Relaxed crystal structures

NaSn2 (C2/m), relaxed in r2SCAN:
{"group": "C2/m", "cell": {"a": 13.589, "b": 6.932, "c": 15.442, "beta": 102.85}, "sites": [["Na", "4g", 0, 0.2508, 0], ["Na", "4i", 0.124, 0, 0.4356], ["Na", "4i", 0.2278, 0, 0.9106], ["Na", "4i", 0.4149, 0, 0.5833], ["Sn", "4i", 0.1736, 0, 0.1146], ["Sn", "4i", 0.3839, 0, 0.115], ["Sn", "8j", 0.0445, 0.2137, 0.7469], ["Sn", "8j", 0.1518, 0.2855, 0.6061], ["Sn", "8j", 0.1701, 0.284, 0.253]]}

Sn3Te4 (R-3m), relaxed in r2SCAN:
{"group": "R-3m", "cell": {"a": 4.325, "c": 42.538}, "sites": [["Sn", "3a", 0, 0, 0], ["Sn", "6c", 0, 0, 0.2425], ["Te", "6c", 0, 0, 0.1287], ["Te", "6c", 0, 0, 0.3759]]}

Sn3Te4 (C2/m), relaxed in r2SCAN:
{"group": "C2/m", "cell": {"a": 14.553, "b": 4.378, "c": 7.313, "beta": 98.61}, "sites": [["Sn", "2d", 0, 0.5, 0.5], ["Sn", "4i", 0.2338, 0, 0.7479], ["Te", "4i", 0.1223, 0, 0.3642], ["Te", "4i", 0.3781, 0, 0.115]]}
